Relaxed structures from a DFT study of the aqueous cleavage of the Si-Ge bond of SiH(GeH3)(SiH3)-GeH3 (a cluster model of SiGe) by HF2⁻; 3 further explicit waters

They can include metastable forms and fragments. Learned potentials proposed many of the starting structures.

The reactants' complex (2 F, 2 Ge, 17 H, 3 O and 2 Si atoms, charge -1, singlet), relaxed in B3LYP-D4 in a continuum of water:
26
pbc="F F F"
Si -0.859 -0.269 -3.339
Si -0.46 0.344 -1.114
Ge -2.533 0.467 0.073
Ge 0.608 2.482 -1.036
F 1.198 -3.228 0.979
F 2.997 -1.985 0.314
O 2.858 0.555 1.319
O -0.611 -1.899 2.371
O 0.395 0.638 2.662
H -1.569 -1.575 -3.417
H -1.706 0.76 -4
H 0.413 -0.386 -4.102
H 0.41 -0.675 -0.475
H -2.373 1.266 1.384
H -3.604 1.171 -0.786
H -3.055 -0.942 0.434
H 0.704 3.003 0.413
H 2.029 2.431 -1.635
H -0.218 3.5 -1.853
H 2.117 -2.594 0.633
H 1.984 0.599 1.767
H 2.901 -0.352 0.947
H 0.045 -2.405 1.826
H -1.426 -1.898 1.846
H -0.233 1.251 2.25
H -0.01 -0.258 2.541

The products' complex (2 F, 2 Ge, 17 H, 3 O and 2 Si atoms, charge -1, singlet), relaxed in B3LYP-D4 in a continuum of water:
26
pbc="F F F"
Si -1.508 0.581 2.056
Si -1.528 0.041 -0.23
Ge 0.351 0.571 -1.623
Ge -0.762 4.318 0.162
F -0.505 -1.488 0.34
F -2.485 1.405 -0.741
O 2.878 -3.553 -0.329
O 0.342 -3.35 -1.389
O 1.965 -1.618 1.531
H -0.112 0.783 2.536
H -2.276 1.808 2.409
H -2.077 -0.536 2.866
H -2.516 -0.942 -0.743
H 1.636 0.798 -0.792
H 0.157 1.835 -2.496
H 0.681 -0.588 -2.599
H -0.965 4.332 -1.362
H 0.023 3.06 0.569
H -2.128 4.327 0.867
H -0.018 -2.672 -0.769
H 1.986 -3.556 -0.758
H 0.033 5.569 0.58
H 0.409 -2.884 -2.237
H 1.068 -1.505 1.153
H 2.977 -4.44 0.049
H 2.373 -2.295 0.95

An intermediate (2 F, 2 Ge, 17 H, 3 O and 2 Si atoms, charge -1, singlet), relaxed in B3LYP-D4 in a continuum of water:
26
pbc="F F F"
Si 0.354 -0.355 -2.629
Si -1.498 -0.098 -1.222
Ge -1.237 -0.602 1.104
Ge -2.118 -2.553 -1.672
F 0.932 3.181 2.339
F -1.172 1.71 -0.94
O 2.046 0.847 3.294
O 2.453 0.147 0.652
O 1.134 2.441 0.085
H 1.235 0.839 -2.782
H -0.081 -0.748 -4
H 1.207 -1.464 -2.114
H -2.831 0.281 -1.768
H -2.508 -1.278 1.678
H -0.924 0.607 2.02
H -0.088 -1.623 1.298
H -1.168 -3.698 -1.175
H -2.327 -2.948 -3.178
H -3.49 -2.981 -1.042
H 0.25 2.204 -0.299
H 1.347 0.303 3.689
H 1.608 1.7 3.082
H 1.925 -0.641 0.447
H 2.339 0.279 1.626
H 0.992 2.875 1.328
H 1.62 1.576 0.178

An intermediate (2 F, 2 Ge, 17 H, 3 O and 2 Si atoms, charge -1, singlet), relaxed in B3LYP-D4 in a continuum of water:
26
pbc="F F F"
Si -1.422 0.206 -1.934
Si -1.194 0.016 0.394
Ge -2.616 1.463 1.664
Ge 1.075 2.632 -0.273
F 1.321 -1.895 -2.014
F -1.778 -1.533 0.735
O 2.69 -0.354 -0.783
O 2.49 -1.784 1.519
O 0.511 -3.27 0.253
H -0.171 0.626 -2.609
H -2.465 1.23 -2.211
H -1.881 -1.078 -2.535
H 0.176 -0.099 0.933
H -3.268 2.518 0.749
H -3.748 0.667 2.356
H -1.82 2.203 2.759
H 0.498 3.793 -1.215
H 0.938 3.491 1.073
H -0.411 1.967 -0.081
H 2.677 -0.765 0.124
H 2.101 -1.271 2.244
H 2.287 0.548 -0.678
H 1.751 -2.347 1.181
H 0.718 -2.88 -0.622
H 1.898 -1.191 -1.514
H -0.357 -2.895 0.485
